Relaxed surfaces of BiDy3K4S8 (R-3m)

Miller indices refer to the conventional cell with roughly a = 8.1 Å, c = 22.0 Å. A slab's termination, or an adsorbate's site, needn't be the most stable one. Unless it was free, the lattice is the bulk crystal's, which may come from another functional.

A (01-12) slab (2 Bi, 6 Dy, 8 K and 16 S atoms), relaxed in r2SCAN with the first 16 atoms held:
32
Lattice="8.1279 0 0 0 8.6902 0 0 0 24.8342" pbc="T T F"
S 2.075 2.999 10.734
S 6.053 2.999 10.734
Bi 0 1.088 10.932
Dy 4.064 1.088 10.932
K 0 5.433 10.932
K 4.064 5.433 10.932
S 2.075 7.868 11.13
S 6.053 7.868 11.13
S 4.064 1.064 13.704
S 0 1.058 13.759
K 2.032 3.533 13.894
K 6.096 3.533 13.894
Dy 2.032 7.878 13.894
Dy 6.096 7.878 13.894
S 4.064 6.008 14.029
S 0 6.001 14.084
S 4.064 4.804 7.74
S 0 4.818 7.807
K 2.033 7.348 7.805
K 6.095 7.348 7.805
S 0 1.169 8.047
Dy 2.036 3.074 8.123
Dy 6.092 3.074 8.123
S 4.064 1.156 8.167
S 1.953 7.859 16.624
S 6.175 7.859 16.624
Bi 4.064 5.835 16.701
Dy 0 5.94 16.671
K 0 1.611 17.018
K 4.064 1.574 17.004
S 1.994 4.102 16.99
S 6.134 4.102 16.99

A (10-14) slab (3 Bi, 9 Dy, 12 K and 24 S atoms), relaxed in r2SCAN:
48
Lattice="8.1279 0 0 0 11.8989 0 0 0 28.5407" pbc="T T F"
K 6.072 2.865 7.827
S 2.074 0.021 8.026
Dy 2.093 9.429 8.13
S 6.026 11.889 8.053
S 0.097 8.846 9.5
S 3.994 9.067 9.698
Bi 7.946 11.894 9.782
Dy 4.102 0.042 9.954
K 0.04 5.84 10.068
S 4.087 2.816 10.21
S 8.085 2.777 10.192
K 4.048 5.945 10.173
S 6.048 0.015 11.881
S 2.126 0.05 11.884
K 6.14 8.754 12.038
Dy 2.037 2.701 12.076
Dy 6.096 2.751 12.122
K 2.001 8.795 12.146
S 6.153 5.538 12.342
S 1.989 5.528 12.359
S 4.065 2.756 13.986
S 8.126 2.805 13.986
Dy 0.009 5.552 14.27
Bi 4.055 5.552 14.27
K 0.045 11.501 14.27
K 4.07 11.501 14.27
S 4.065 8.348 14.555
S 8.126 8.299 14.555
S 1.989 5.576 16.182
S 6.153 5.566 16.199
K 2.001 2.309 16.395
Dy 6.096 8.353 16.418
K 6.14 2.35 16.502
Dy 2.037 8.403 16.465
S 2.126 11.054 16.657
S 6.048 11.089 16.66
S 4.087 8.288 18.331
S 8.085 8.327 18.348
K 4.048 5.159 18.367
K 0.04 5.264 18.473
Dy 4.102 11.062 18.587
S 3.994 2.037 18.843
Bi 7.946 11.109 18.759
S 0.097 2.258 19.04
Dy 2.093 1.675 20.411
S 2.074 11.083 20.515
S 6.026 11.114 20.488
K 6.072 8.239 20.713

A (0001) slab (2 Bi, 6 Dy, 8 K and 16 S atoms), relaxed in r2SCAN with the first 12 atoms held:
32
Lattice="8.1279 0 0 -4.064 7.039 0 0 0 30.1886" pbc="T T F"
S 0 0 12.914
S -1.989 3.544 12.938
S 1.989 3.544 12.938
S 0 6.989 12.938
K 2.032 1.173 15.094
K 6.096 1.173 15.094
K 0 4.693 15.094
K 4.064 4.693 15.094
S 4.064 2.346 17.274
S 0 2.396 17.25
S -1.989 5.841 17.25
S 1.989 5.841 17.25
K 4.064 7.012 8.084
K 4.064 0.005 8.162
S 1.98 1.149 9.917
S 6.147 1.149 9.917
S 4.064 4.736 9.944
S 0 4.704 9.976
Dy 0 2.371 11.409
Bi 4.064 2.403 11.425
Dy -2.029 5.852 11.452
Dy 2.029 5.852 11.452
Dy 4.064 0.017 18.722
Bi 0 0.05 18.77
Dy 2.034 3.502 18.758
Dy 6.094 3.502 18.758
S 0 4.699 20.234
S 2.078 1.205 20.252
S 6.049 1.205 20.252
S 4.064 4.625 20.281
K -2.036 5.88 22.038
K 2.036 5.88 22.038

A (02-21) slab (3 Bi, 9 Dy, 12 K and 24 S atoms), relaxed in r2SCAN with the first 20 atoms held:
48
Lattice="8.1279 0 0 -4.064 14.8156 0 0 0 25.9852" pbc="T T F"
K 2.032 3.425 11.255
K 6.096 3.425 11.255
K 0 10.833 11.255
K 4.064 10.833 11.255
S -1.989 8.522 12.047
S 1.989 8.522 12.047
S 0 1.103 12.121
S 4.064 1.087 12.068
Dy 0 6.85 12.993
Bi 4.064 6.85 12.993
Dy -2.032 14.258 12.993
Dy 2.032 14.258 12.993
S 1.989 5.178 13.938
S 6.139 5.178 13.938
S 0 12.598 13.864
S 4.064 12.614 13.917
K 0 2.868 14.73
K 4.064 2.868 14.73
K -2.032 10.276 14.73
K 2.032 10.276 14.73
K 4.09 3.653 7.684
K 2.039 11.032 7.795
S 0.048 8.801 8.526
S 6.027 1.517 8.637
S 2.098 1.554 8.642
S 4.034 8.911 8.67
Bi 0.024 0.203 9.59
Dy -2.017 7.542 9.612
Dy 2.03 7.458 9.649
Dy 4.049 0.03 9.711
S 4.093 5.652 10.172
S -0.014 5.765 10.533
S 1.946 13.075 10.468
S -1.961 13.135 10.565
S 6.204 0.555 15.433
S 1.911 0.615 15.535
S 4.089 7.953 15.503
S -0.017 7.998 15.602
Dy 2.039 6.227 16.319
Dy 4.05 13.606 16.295
Dy 6.099 6.141 16.357
Bi 0.024 13.549 16.371
S -2.041 12.146 17.338
S 2.036 12.114 17.338
S 4.03 4.836 17.372
S 0.044 4.88 17.429
K 2.034 2.661 18.184
K -0.028 10.028 18.221
